Relaxed structures from a DFT study of Os on Mo's site in free-standing monolayer 2H-MoTe2

They can include metastable forms and reference structures, such as a clean host or a free molecule. Learned potentials proposed many of the starting structures, and made any amorphous part.

A slab (Mo35OsTe72, charge -1, net moment 1 μB), relaxed in r2SCAN+rVV10:
108
Lattice="21.2375 0 0 -10.6187 18.3922 0 0 0 20" pbc="T T F"
Te -1.755 5.165 8.136
Te 8.754 17.28 8.123
Te 7.089 2.035 8.224
Te 10.631 2.042 8.208
Te 14.175 2.037 8.198
Te 3.562 2.064 8.191
Te 1.763 5.141 8.168
Te 5.3 5.123 8.222
Te 8.852 5.105 8.206
Te 12.404 5.103 8.217
Te 15.959 5.1 8.224
Te -3.544 8.191 8.212
Te 0.001 8.186 8.227
Te 3.537 8.186 8.198
Te 7.08 8.173 8.212
Te 10.624 8.169 8.211
Te 14.164 8.172 8.201
Te 1.76 11.246 8.206
Te 5.295 11.229 8.207
Te 8.845 11.228 8.198
Te 12.389 11.246 8.224
Te -5.315 11.252 8.206
Te -1.775 11.25 8.197
Te -7.087 14.326 8.191
Te -3.547 14.313 8.226
Te -0.006 14.303 8.204
Te 3.518 14.289 8.196
Te 7.052 14.272 8.225
Te 10.614 14.296 8.201
Te 5.274 17.341 8.199
Te -5.27 17.361 8.158
Te -1.754 17.368 8.198
Te 1.768 17.364 8.214
Te 17.741 2.005 8.25
Te -8.88 17.449 8.337
Te 0.004 1.921 8.395
Mo 3.708 0.039 10.001
Mo 14.159 0.001 10.002
Mo 12.409 3.049 10.002
Mo 15.928 3.041 10.001
Mo 5.315 3.073 10.001
Mo 8.869 3.067 10.002
Mo -1.797 3.245 10.001
Mo 1.871 3.175 10.001
Mo -3.493 6.146 10.001
Mo -0.008 6.118 10.001
Mo 7.089 6.134 10.002
Mo 10.621 6.124 10.002
Mo 14.177 6.138 10.002
Mo 3.506 6.164 10.001
Mo -1.779 9.225 10.002
Mo 1.785 9.214 10.002
Mo 5.3 9.194 10.002
Mo 8.854 9.198 10.002
Mo 12.398 9.186 10.002
Mo 15.915 9.209 10.002
Mo 7.072 12.223 10.002
Mo -7.068 12.292 10.001
Mo -3.539 12.255 10.002
Mo -0.012 12.264 10.002
Mo 3.527 12.262 10.002
Mo 10.592 12.26 10.001
Mo -1.756 15.338 10.002
Mo 1.766 15.31 10.002
Mo 5.262 15.309 10.002
Mo 8.834 15.319 10
Mo 12.387 15.287 10
Mo -5.334 15.354 10.001
Os 10.349 18.117 10
Mo 7.08 18.259 10.001
Mo -3.523 18.351 10.001
Mo 0.002 18.39 10.002
Te 0.004 1.921 11.606
Te -8.881 17.449 11.664
Te 7.089 2.035 11.779
Te 10.631 2.042 11.796
Te 14.176 2.037 11.806
Te 17.742 2.004 11.752
Te 3.562 2.064 11.81
Te 1.763 5.141 11.834
Te 5.299 5.122 11.781
Te 8.852 5.105 11.798
Te 12.404 5.103 11.787
Te 15.959 5.1 11.779
Te -3.543 8.191 11.791
Te 0.001 8.185 11.776
Te 3.537 8.186 11.805
Te 7.08 8.173 11.792
Te 10.624 8.169 11.793
Te 14.164 8.173 11.802
Te 1.759 11.246 11.798
Te 5.295 11.229 11.797
Te 8.845 11.228 11.805
Te 12.389 11.246 11.778
Te -5.315 11.252 11.797
Te -1.775 11.25 11.806
Te -7.087 14.327 11.81
Te -3.547 14.313 11.777
Te -0.006 14.303 11.799
Te 3.518 14.289 11.808
Te 7.053 14.273 11.777
Te 10.614 14.297 11.801
Te 5.275 17.341 11.804
Te -5.27 17.361 11.844
Te -1.754 17.368 11.805
Te 1.768 17.364 11.79
Te -1.754 5.165 11.866
Te 8.755 17.281 11.877

A slab (Mo35OsTe72, charge -1, net moment 3 μB), relaxed in r2SCAN+rVV10:
108
Lattice="21.2375 0 0 -10.6187 18.3922 0 0 0 20" pbc="T T F"
Te -1.765 5.199 8.12
Te -8.757 17.345 8.146
Te 5.255 17.315 8.126
Te 10.631 2.046 8.207
Te 14.182 2.024 8.215
Te 3.552 2.055 8.196
Te 7.095 2.051 8.202
Te 1.758 5.119 8.2
Te 5.309 5.113 8.219
Te 8.86 5.115 8.208
Te 12.408 5.105 8.214
Te 15.951 5.107 8.213
Te -3.545 8.193 8.211
Te 0.002 8.194 8.215
Te 3.536 8.175 8.204
Te 7.083 8.178 8.205
Te 10.623 8.183 8.213
Te 14.16 8.178 8.204
Te -5.308 11.247 8.21
Te -1.772 11.248 8.201
Te 1.758 11.24 8.197
Te 5.294 11.226 8.209
Te 12.387 11.249 8.202
Te 8.841 11.26 8.222
Te -7.049 14.296 8.198
Te -3.525 14.304 8.199
Te -0.007 14.302 8.203
Te 3.518 14.289 8.22
Te 7.017 14.279 8.15
Te 10.625 14.342 8.24
Te -5.283 17.373 8.222
Te -1.76 17.37 8.203
Te 1.763 17.367 8.21
Te -0.028 2.008 8.318
Te 17.751 2.012 8.264
Te 8.932 17.404 8.378
Mo 3.545 0.009 9.999
Mo 7.107 0.013 10
Mo 10.617 0.003 10.001
Mo 1.817 3.097 9.999
Mo 5.323 3.054 10
Mo 8.86 3.07 10
Mo 12.402 3.052 10.001
Mo 15.931 3.07 10.001
Mo -1.774 3.301 10
Mo -3.505 6.147 10
Mo -0.024 6.144 10
Mo 3.522 6.141 10
Mo 7.09 6.139 10.001
Mo 10.631 6.133 10.001
Mo 14.177 6.141 10.001
Mo -5.317 9.207 10.001
Mo -1.775 9.218 10.001
Mo 1.776 9.212 10.001
Mo 5.307 9.183 10.001
Mo 8.844 9.203 10.002
Mo 12.398 9.207 10.001
Mo 3.517 12.238 10.002
Mo -7.08 12.267 10.001
Mo -3.531 12.27 10.001
Mo -0.005 12.261 10.001
Mo 7.041 12.276 10.002
Mo 10.635 12.265 10.002
Mo 8.723 15.203 10.001
Mo -5.285 15.308 10
Mo -1.768 15.326 10.001
Mo 1.746 15.323 10.001
Mo 5.296 15.321 10.002
Mo -8.761 15.377 10
Os -10.315 18.326 9.999
Mo 6.887 18.285 10.001
Mo 3.554 18.35 10.001
Te 8.933 17.405 11.622
Te -0.027 2.008 11.68
Te 17.752 2.013 11.737
Te 10.631 2.046 11.795
Te 14.182 2.025 11.787
Te 3.552 2.055 11.803
Te 7.094 2.051 11.798
Te 1.758 5.118 11.798
Te 5.308 5.112 11.78
Te 8.86 5.114 11.793
Te 12.408 5.105 11.788
Te 15.951 5.107 11.789
Te -3.545 8.193 11.791
Te 0.002 8.193 11.786
Te 3.535 8.174 11.797
Te 7.083 8.177 11.798
Te 10.623 8.183 11.789
Te 14.161 8.178 11.798
Te -5.308 11.247 11.792
Te -1.772 11.248 11.8
Te 1.757 11.24 11.805
Te 5.294 11.225 11.794
Te 12.388 11.249 11.801
Te 8.841 11.26 11.782
Te -7.049 14.297 11.803
Te -3.526 14.304 11.802
Te -0.008 14.302 11.799
Te 3.518 14.289 11.783
Te 10.626 14.343 11.762
Te -5.284 17.374 11.778
Te -1.76 17.371 11.797
Te 1.762 17.367 11.793
Te -1.764 5.198 11.88
Te 7.017 14.28 11.853
Te -8.757 17.346 11.853
Te 5.255 17.315 11.877

A slab (Mo35OsTe72, charge -1, net moment 3 μB), relaxed in HSE06:
108
Lattice="21.0747 0 0 -10.5374 18.2512 0 0 0 20" pbc="T T F"
Te -1.753 5.16 8.122
Te 6.947 14.162 8.144
Te -8.676 17.212 8.143
Te 5.207 17.175 8.126
Te 3.53 2.04 8.204
Te 7.043 2.034 8.207
Te 10.547 2.03 8.213
Te 14.068 2.006 8.22
Te 1.744 5.074 8.208
Te 5.268 5.072 8.23
Te 8.792 5.076 8.214
Te 12.311 5.066 8.22
Te 15.826 5.071 8.219
Te -3.52 8.13 8.216
Te 0.001 8.127 8.224
Te 3.506 8.108 8.209
Te 7.027 8.114 8.208
Te 10.54 8.123 8.221
Te 14.049 8.118 8.208
Te 1.741 11.149 8.202
Te 5.248 11.133 8.215
Te -5.269 11.161 8.219
Te -1.76 11.158 8.206
Te 8.771 11.177 8.229
Te 12.291 11.165 8.204
Te -6.989 14.185 8.201
Te -3.496 14.192 8.203
Te -0.01 14.188 8.209
Te 3.484 14.175 8.226
Te -5.236 17.238 8.234
Te -1.744 17.235 8.209
Te 1.746 17.231 8.214
Te -0.029 1.987 8.332
Te 17.607 1.997 8.275
Te 10.545 14.242 8.261
Te 8.868 17.27 8.394
Mo 3.521 0.009 10.001
Mo 7.06 0.014 10
Mo 10.535 0.002 10
Mo 5.288 3.027 10.001
Mo 8.791 3.048 10
Mo 12.303 3.027 10
Mo 1.807 3.07 10.001
Mo 15.797 3.05 10
Mo -1.767 3.285 10
Mo -3.479 6.102 10
Mo -0.022 6.091 10
Mo 3.491 6.093 10
Mo 7.038 6.094 10
Mo 10.548 6.086 10
Mo 14.066 6.098 9.999
Mo -1.764 9.146 10
Mo 1.763 9.139 10
Mo 5.265 9.105 10
Mo 8.77 9.133 10
Mo 12.304 9.141 10
Mo 15.795 9.134 10
Mo 3.484 12.138 10
Mo -3.502 12.176 10
Mo -0.007 12.162 10
Mo 6.979 12.181 10
Mo 10.557 12.165 10
Mo 14.043 12.175 10
Mo 8.62 15.073 10
Mo -5.239 15.183 10
Mo -1.756 15.206 10
Mo 1.727 15.203 10
Mo 5.248 15.196 10
Mo -8.669 15.276 10.001
Mo 6.816 18.137 10
Os -10.206 18.173 10.001
Mo 3.521 18.205 10
Te 8.867 17.27 11.607
Te -0.03 1.988 11.67
Te 17.607 1.997 11.724
Te 10.544 14.242 11.74
Te 3.53 2.04 11.798
Te 7.044 2.034 11.793
Te 10.547 2.03 11.787
Te 14.067 2.006 11.779
Te 1.744 5.075 11.793
Te 5.268 5.073 11.771
Te 8.792 5.076 11.786
Te 12.311 5.066 11.779
Te 15.825 5.071 11.78
Te -3.521 8.13 11.783
Te 0.001 8.127 11.776
Te 3.506 8.109 11.791
Te 7.028 8.114 11.792
Te 10.54 8.123 11.778
Te 14.049 8.118 11.791
Te 1.74 11.149 11.798
Te 5.248 11.133 11.784
Te -5.269 11.161 11.78
Te -1.759 11.158 11.793
Te 8.771 11.177 11.771
Te 12.291 11.165 11.796
Te -6.989 14.185 11.799
Te -3.496 14.191 11.797
Te -0.01 14.188 11.791
Te 3.484 14.175 11.774
Te -5.236 17.238 11.767
Te -1.744 17.235 11.791
Te 1.746 17.231 11.785
Te -1.754 5.161 11.878
Te 6.947 14.161 11.856
Te -8.675 17.211 11.859
Te 5.207 17.175 11.874

A slab (Mo35OsTe72, charge -1, net moment 1 μB), relaxed in HSE06:
108
Lattice="21.0747 0 0 -10.5374 18.2512 0 0 0 20" pbc="T T F"
Te -1.753 5.162 8.122
Te 6.944 14.159 8.14
Te -8.675 17.215 8.143
Te 5.207 17.174 8.125
Te 3.532 2.04 8.203
Te 7.045 2.035 8.207
Te 10.548 2.03 8.213
Te 14.069 2.006 8.221
Te 1.744 5.073 8.209
Te 5.27 5.072 8.229
Te 8.793 5.077 8.214
Te 12.312 5.066 8.221
Te 15.826 5.071 8.22
Te -3.52 8.131 8.216
Te 0.002 8.127 8.223
Te 3.507 8.107 8.209
Te 7.029 8.114 8.208
Te 10.541 8.123 8.222
Te 14.05 8.118 8.208
Te 1.741 11.149 8.201
Te 5.248 11.131 8.215
Te -5.269 11.162 8.22
Te -1.759 11.159 8.207
Te 8.772 11.178 8.229
Te 12.292 11.166 8.203
Te -6.988 14.186 8.2
Te -3.495 14.192 8.203
Te -0.009 14.188 8.209
Te 3.485 14.174 8.227
Te -5.234 17.238 8.233
Te -1.743 17.235 8.209
Te 1.746 17.231 8.214
Te -0.031 1.989 8.328
Te 17.608 1.998 8.275
Te 10.547 14.245 8.262
Te 8.87 17.268 8.398
Mo 3.523 0.008 10
Mo 7.061 0.014 10
Mo 10.536 0.002 10
Mo 5.289 3.027 10
Mo 8.792 3.048 10
Mo 12.304 3.027 10
Mo 1.805 3.066 10
Mo 15.798 3.051 10
Mo -1.767 3.287 10
Mo -3.479 6.104 10
Mo -0.022 6.092 10
Mo 3.492 6.091 10
Mo 7.039 6.094 10
Mo 10.549 6.086 10
Mo 14.067 6.099 10
Mo -1.764 9.146 10
Mo 1.763 9.138 10
Mo 5.265 9.103 10
Mo 8.77 9.134 10
Mo 12.305 9.142 10
Mo 15.795 9.134 10
Mo 3.484 12.137 10
Mo -7.032 12.176 10
Mo -3.501 12.177 10
Mo -0.006 12.162 10
Mo 6.978 12.181 10
Mo 10.559 12.166 10
Mo 8.614 15.066 10
Mo -5.238 15.183 10
Mo -1.755 15.206 10
Mo 1.727 15.204 10
Mo 5.251 15.195 10
Mo -8.664 15.281 10
Mo 6.813 18.139 10
Os -10.202 18.181 10
Mo 3.522 18.204 10
Te 8.87 17.268 11.602
Te -0.031 1.989 11.672
Te 17.608 1.998 11.725
Te 10.547 14.245 11.737
Te 3.532 2.04 11.797
Te 7.045 2.035 11.793
Te 10.548 2.03 11.787
Te 14.069 2.006 11.779
Te 1.744 5.073 11.791
Te 5.27 5.073 11.771
Te 8.793 5.077 11.786
Te 12.312 5.066 11.779
Te 15.826 5.071 11.78
Te -3.52 8.131 11.784
Te 0.002 8.127 11.776
Te 3.507 8.107 11.791
Te 7.029 8.114 11.792
Te 10.541 8.123 11.778
Te 14.05 8.119 11.792
Te 1.741 11.149 11.798
Te 5.248 11.131 11.784
Te -5.268 11.162 11.78
Te -1.759 11.159 11.793
Te 8.772 11.178 11.77
Te 12.292 11.166 11.796
Te -6.988 14.186 11.8
Te -3.495 14.192 11.797
Te -0.009 14.188 11.791
Te 3.485 14.174 11.772
Te -5.234 17.238 11.767
Te -1.743 17.235 11.79
Te 1.746 17.231 11.786
Te -1.753 5.163 11.878
Te 6.944 14.159 11.859
Te -8.675 17.215 11.857
Te 5.207 17.174 11.874

A slab (Mo35OsTe72, charge -2), relaxed in r2SCAN+rVV10:
108
Lattice="21.2375 0 0 -10.6187 18.3922 0 0 0 20" pbc="T T F"
Te -1.756 5.18 8.129
Te -7.012 14.282 8.13
Te 8.718 17.293 8.106
Te 3.539 2.043 8.191
Te 7.075 2.027 8.224
Te 10.621 2.045 8.21
Te 14.166 2.044 8.195
Te 17.735 2.023 8.248
Te 1.76 5.14 8.166
Te 5.292 5.114 8.224
Te 8.845 5.107 8.204
Te 12.398 5.11 8.216
Te 15.957 5.108 8.23
Te -3.533 8.195 8.205
Te 0.008 8.188 8.226
Te 3.539 8.185 8.195
Te 7.08 8.176 8.21
Te 10.624 8.182 8.216
Te 14.166 8.179 8.199
Te -5.289 11.236 8.205
Te -1.758 11.247 8.192
Te 1.766 11.245 8.202
Te 5.299 11.232 8.213
Te 8.852 11.246 8.195
Te 12.402 11.265 8.23
Te -3.524 14.306 8.226
Te 0.002 14.3 8.202
Te 3.516 14.292 8.195
Te 7.036 14.274 8.208
Te 10.619 14.345 8.247
Te -5.287 17.347 8.165
Te 5.262 17.348 8.208
Te -1.761 17.366 8.195
Te 1.758 17.366 8.213
Te -0.014 1.945 8.387
Te -8.938 17.407 8.385
Mo 3.683 0.024 9.998
Mo 14.138 0.01 10.001
Mo 15.917 3.044 10
Mo 5.298 3.059 9.999
Mo 8.855 3.068 10
Mo 12.402 3.056 10
Mo 1.861 3.176 9.999
Mo -1.808 3.275 9.999
Mo -0.008 6.123 9.999
Mo 7.084 6.135 10
Mo 10.614 6.128 10
Mo 14.17 6.147 10
Mo -3.485 6.163 9.999
Mo 3.499 6.166 9.999
Mo -5.308 9.197 9.999
Mo -1.772 9.227 9.999
Mo 1.792 9.216 10
Mo 5.3 9.189 10
Mo 8.847 9.212 10
Mo 12.408 9.198 10
Mo -3.515 12.245 9.999
Mo 7.077 12.238 10.001
Mo -7.024 12.293 9.999
Mo -0.003 12.261 10
Mo 3.523 12.265 10.001
Mo 10.595 12.262 10
Mo -8.689 15.189 9.999
Mo -5.32 15.325 9.999
Mo -1.741 15.337 10
Mo 1.764 15.311 10.001
Mo 5.259 15.298 10.001
Mo 8.751 15.366 10
Os 10.251 18.176 9.999
Mo -3.529 18.341 9.999
Mo 7.066 18.286 10
Mo -0.01 18.389 10
Te -0.013 1.945 11.611
Te -8.938 17.407 11.612
Te 3.538 2.043 11.806
Te 7.074 2.027 11.774
Te 10.621 2.045 11.79
Te 14.166 2.044 11.806
Te 17.736 2.024 11.752
Te 1.759 5.139 11.832
Te 5.291 5.113 11.774
Te 8.845 5.107 11.795
Te 12.398 5.11 11.784
Te 15.958 5.109 11.77
Te -3.533 8.195 11.794
Te 0.008 8.187 11.773
Te 3.539 8.184 11.805
Te 7.08 8.175 11.79
Te 10.624 8.182 11.784
Te 14.166 8.179 11.8
Te -5.289 11.236 11.794
Te -1.759 11.247 11.807
Te 1.766 11.244 11.799
Te 5.299 11.231 11.788
Te 8.853 11.246 11.805
Te 12.403 11.265 11.77
Te -3.525 14.306 11.772
Te 0.001 14.3 11.799
Te 3.515 14.291 11.807
Te 7.036 14.274 11.794
Te 10.62 14.345 11.753
Te -5.287 17.347 11.832
Te 5.262 17.349 11.794
Te -1.762 17.366 11.805
Te 1.758 17.366 11.788
Te -1.756 5.18 11.87
Te -7.012 14.282 11.868
Te 8.719 17.294 11.894

A slab (Mo35OsTe72, charge -2, net moment 2 μB), relaxed in r2SCAN+rVV10:
108
Lattice="21.2375 0 0 -10.6187 18.3922 0 0 0 20" pbc="T T F"
Te -1.754 5.174 8.133
Te -7.012 14.285 8.133
Te 8.724 17.3 8.111
Te 3.542 2.045 8.198
Te 7.078 2.026 8.224
Te 10.623 2.044 8.21
Te 14.167 2.042 8.195
Te 1.761 5.145 8.162
Te 5.294 5.115 8.225
Te 8.846 5.108 8.204
Te 12.399 5.11 8.215
Te 15.956 5.108 8.226
Te -3.533 8.189 8.206
Te 0.008 8.187 8.225
Te 3.54 8.185 8.196
Te 7.082 8.177 8.209
Te 10.625 8.183 8.216
Te 14.166 8.179 8.2
Te -5.292 11.236 8.206
Te -1.76 11.244 8.192
Te 1.765 11.243 8.2
Te 5.299 11.232 8.212
Te 8.853 11.248 8.195
Te 12.401 11.265 8.226
Te -3.522 14.304 8.224
Te 0.001 14.298 8.201
Te 3.512 14.288 8.192
Te 7.03 14.274 8.203
Te -5.281 17.344 8.164
Te 5.259 17.344 8.205
Te -1.759 17.364 8.195
Te 1.758 17.364 8.212
Te 17.734 2.022 8.251
Te 10.618 14.351 8.254
Te -0.003 1.949 8.384
Te -8.93 17.417 8.383
Mo 3.69 0.017 10
Mo 14.139 0.007 9.999
Mo 15.917 3.049 10
Mo 5.305 3.061 9.999
Mo 8.857 3.068 9.999
Mo 12.403 3.056 9.999
Mo 1.861 3.189 10
Mo -1.798 3.265 10
Mo -0.005 6.125 9.999
Mo 7.086 6.137 9.999
Mo 10.616 6.129 9.999
Mo 14.171 6.146 9.999
Mo -3.489 6.155 9.999
Mo 3.499 6.165 9.999
Mo -5.307 9.196 9.999
Mo -1.773 9.223 9.999
Mo 1.792 9.216 9.999
Mo 5.303 9.19 9.999
Mo 8.847 9.214 9.999
Mo 12.408 9.201 9.999
Mo -3.516 12.244 9.999
Mo 7.076 12.241 9.999
Mo -7.032 12.292 9.999
Mo -0.004 12.258 9.999
Mo 3.521 12.263 9.999
Mo 10.599 12.26 9.999
Mo -8.685 15.205 10
Mo -5.313 15.324 9.999
Mo -1.74 15.335 9.999
Mo 1.763 15.309 9.999
Mo 5.254 15.293 10
Mo 8.736 15.367 10
Os 10.258 18.186 10.001
Mo -3.527 18.339 9.999
Mo 7.056 18.282 10
Mo -0.008 18.388 9.999
Te -0.003 1.949 11.616
Te -8.93 17.416 11.617
Te 17.734 2.022 11.749
Te 10.618 14.351 11.745
Te 3.542 2.046 11.801
Te 7.078 2.026 11.774
Te 10.622 2.044 11.789
Te 14.167 2.042 11.803
Te 1.761 5.145 11.837
Te 5.294 5.115 11.774
Te 8.846 5.108 11.794
Te 12.399 5.11 11.783
Te 15.956 5.108 11.773
Te -3.533 8.19 11.793
Te 0.008 8.187 11.774
Te 3.54 8.185 11.803
Te 7.082 8.177 11.79
Te 10.625 8.183 11.783
Te 14.166 8.179 11.799
Te -5.291 11.236 11.792
Te -1.76 11.244 11.806
Te 1.764 11.243 11.798
Te 5.299 11.232 11.786
Te 8.852 11.248 11.803
Te 12.401 11.265 11.773
Te -3.522 14.304 11.775
Te 0.001 14.297 11.798
Te 3.512 14.288 11.807
Te 7.031 14.274 11.796
Te -5.281 17.344 11.835
Te 5.258 17.344 11.795
Te -1.759 17.364 11.804
Te 1.758 17.364 11.787
Te -1.754 5.174 11.866
Te -7.011 14.285 11.866
Te 8.723 17.3 11.889

A slab (Mo35OsTe72, charge -2), relaxed in r2SCAN+rVV10:
108
Lattice="21.2375 0 0 -10.6187 18.3922 0 0 0 20" pbc="T T F"
Te -1.747 5.192 8.086
Te 8.747 17.256 8.108
Te 7.087 2.04 8.229
Te 10.638 2.044 8.209
Te 14.193 2.033 8.194
Te 3.557 2.073 8.168
Te 1.755 5.12 8.181
Te 5.297 5.123 8.224
Te 8.86 5.105 8.203
Te 12.424 5.098 8.219
Te 15.997 5.094 8.241
Te -3.533 8.208 8.209
Te 0.001 8.186 8.234
Te 3.531 8.181 8.194
Te 7.081 8.169 8.215
Te 10.634 8.164 8.213
Te 14.179 8.168 8.201
Te 1.756 11.248 8.204
Te 5.293 11.223 8.206
Te 8.849 11.224 8.195
Te 12.398 11.245 8.229
Te -5.308 11.258 8.203
Te -1.774 11.262 8.193
Te -7.085 14.328 8.184
Te -3.553 14.325 8.229
Te -0.012 14.308 8.201
Te 3.511 14.285 8.194
Te 7.052 14.268 8.236
Te 10.623 14.289 8.195
Te 5.263 17.327 8.182
Te -5.29 17.378 8.169
Te -1.76 17.374 8.195
Te 1.767 17.365 8.218
Te 17.783 1.975 8.284
Te -8.889 17.453 8.345
Te -0.044 1.917 8.433
Mo 10.613 -0.002 10
Mo 3.689 0.092 10
Mo 12.421 3.044 10
Mo 15.946 3.012 10
Mo 1.892 3.132 10
Mo 5.298 3.07 10
Mo 8.873 3.072 10
Mo -1.818 3.351 10
Mo -0.03 6.108 10
Mo 7.096 6.128 10
Mo 10.631 6.117 10
Mo 14.194 6.138 10
Mo -3.431 6.175 10
Mo 3.501 6.166 10
Mo -5.315 9.22 10
Mo -1.779 9.245 10
Mo 1.789 9.218 10
Mo 5.293 9.186 10
Mo 8.86 9.196 10
Mo 12.411 9.181 10
Mo 7.073 12.209 9.999
Mo -7.055 12.3 10
Mo -3.536 12.263 10
Mo -0.016 12.272 10
Mo 3.524 12.26 9.999
Mo 10.594 12.256 9.999
Mo -1.759 15.347 10
Mo 1.758 15.306 10
Mo 5.245 15.312 9.999
Mo 8.856 15.3 9.999
Mo 12.397 15.273 9.999
Mo -5.347 15.363 10
Os 10.333 18.072 9.999
Mo 7.069 18.191 9.999
Mo -3.527 18.352 10
Mo 3.548 18.387 10
Te -0.044 1.916 11.566
Te 17.783 1.975 11.715
Te -8.89 17.453 11.653
Te 7.087 2.039 11.771
Te 10.638 2.043 11.791
Te 14.193 2.032 11.806
Te 3.557 2.073 11.832
Te 1.755 5.12 11.819
Te 5.297 5.123 11.776
Te 8.86 5.105 11.797
Te 12.424 5.098 11.781
Te 15.997 5.094 11.759
Te -3.533 8.208 11.791
Te 0.001 8.186 11.766
Te 3.531 8.181 11.806
Te 7.081 8.17 11.785
Te 10.634 8.164 11.787
Te 14.179 8.168 11.799
Te 1.756 11.248 11.795
Te 5.293 11.223 11.793
Te 8.849 11.224 11.804
Te 12.398 11.245 11.77
Te -5.308 11.258 11.796
Te -1.774 11.262 11.807
Te -7.086 14.329 11.815
Te -3.553 14.325 11.771
Te -0.012 14.308 11.798
Te 3.512 14.285 11.805
Te 7.052 14.268 11.763
Te 10.623 14.289 11.804
Te 5.263 17.327 11.817
Te -5.29 17.378 11.831
Te -1.76 17.374 11.805
Te 1.767 17.364 11.781
Te -1.747 5.192 11.914
Te 8.747 17.255 11.89

A slab (Mo35OsTe72, charge -2, net moment 4 μB), relaxed in r2SCAN+rVV10:
108
Lattice="21.2375 0 0 -10.6187 18.3922 0 0 0 20" pbc="T T F"
Te 1.776 5.221 8.125
Te 6.988 14.247 8.127
Te -7.009 14.285 8.132
Te -5.256 17.323 8.132
Te 7.063 2.028 8.215
Te 10.622 2.043 8.205
Te 14.17 2.036 8.213
Te 17.717 2.036 8.204
Te -1.75 5.126 8.214
Te 5.296 5.113 8.209
Te 8.841 5.105 8.214
Te 12.391 5.11 8.208
Te 15.942 5.106 8.215
Te -3.534 8.178 8.2
Te -0.004 8.205 8.207
Te 3.54 8.197 8.207
Te 7.078 8.177 8.201
Te 10.62 8.187 8.214
Te 14.161 8.176 8.205
Te -5.297 11.231 8.21
Te -1.762 11.243 8.196
Te 1.761 11.247 8.195
Te 5.292 11.231 8.209
Te 8.84 11.252 8.21
Te 12.396 11.265 8.217
Te -3.518 14.295 8.217
Te 0.003 14.3 8.197
Te 3.513 14.296 8.206
Te 5.309 17.348 8.218
Te 8.833 17.301 8.248
Te -1.755 17.368 8.209
Te 1.773 17.367 8.201
Te 3.494 2.029 8.262
Te 0.053 2.097 8.25
Te 10.611 14.354 8.263
Te -8.948 17.43 8.392
Mo 10.634 0.001 9.999
Os 21.013 0.131 10.002
Mo -1.77 3.089 10.001
Mo 5.316 3.082 9.999
Mo 8.849 3.051 9.998
Mo 12.392 3.065 9.999
Mo 15.945 3.057 10
Mo 1.775 3.319 10
Mo -3.527 6.15 10
Mo 7.069 6.142 9.999
Mo 10.62 6.132 9.999
Mo 14.161 6.132 9.999
Mo 0.037 6.172 10
Mo 3.517 6.159 9.999
Mo -5.301 9.186 9.999
Mo -1.776 9.215 9.999
Mo 1.766 9.224 9.999
Mo 5.311 9.196 9.999
Mo 8.835 9.203 9.999
Mo 12.402 9.207 9.999
Mo -3.519 12.245 9.999
Mo -7.044 12.288 9.999
Mo 0.002 12.263 9.998
Mo 3.514 12.255 9.999
Mo 7.045 12.27 10
Mo 10.608 12.25 10
Mo -8.678 15.212 10.001
Mo 8.634 15.199 10.001
Mo -5.293 15.32 9.999
Mo -1.743 15.321 9.998
Mo 1.754 15.326 9.999
Mo 5.294 15.274 10
Mo -6.893 18.306 10
Mo -3.543 18.353 9.999
Mo 3.533 18.377 10
Mo 7.066 18.385 10.001
Te -8.947 17.43 11.61
Te 3.495 2.03 11.738
Te 10.611 14.354 11.738
Te 7.064 2.028 11.783
Te 10.621 2.043 11.792
Te 14.169 2.037 11.786
Te 17.716 2.037 11.797
Te 0.053 2.098 11.752
Te -1.75 5.128 11.785
Te 5.297 5.113 11.789
Te 8.841 5.105 11.783
Te 12.391 5.11 11.79
Te 15.941 5.107 11.784
Te -3.534 8.179 11.798
Te -0.004 8.206 11.791
Te 3.54 8.197 11.791
Te 7.078 8.177 11.797
Te 10.62 8.186 11.783
Te 14.161 8.176 11.793
Te -5.297 11.231 11.788
Te -1.762 11.244 11.801
Te 1.76 11.247 11.803
Te 5.291 11.231 11.79
Te 8.84 11.251 11.79
Te 12.397 11.265 11.783
Te -3.517 14.295 11.781
Te 0.002 14.3 11.8
Te 3.512 14.296 11.793
Te 5.308 17.348 11.783
Te 8.833 17.302 11.755
Te -1.755 17.368 11.788
Te 1.772 17.366 11.797
Te 1.776 5.221 11.874
Te 6.987 14.246 11.875
Te -7.008 14.285 11.867
Te -5.254 17.323 11.867
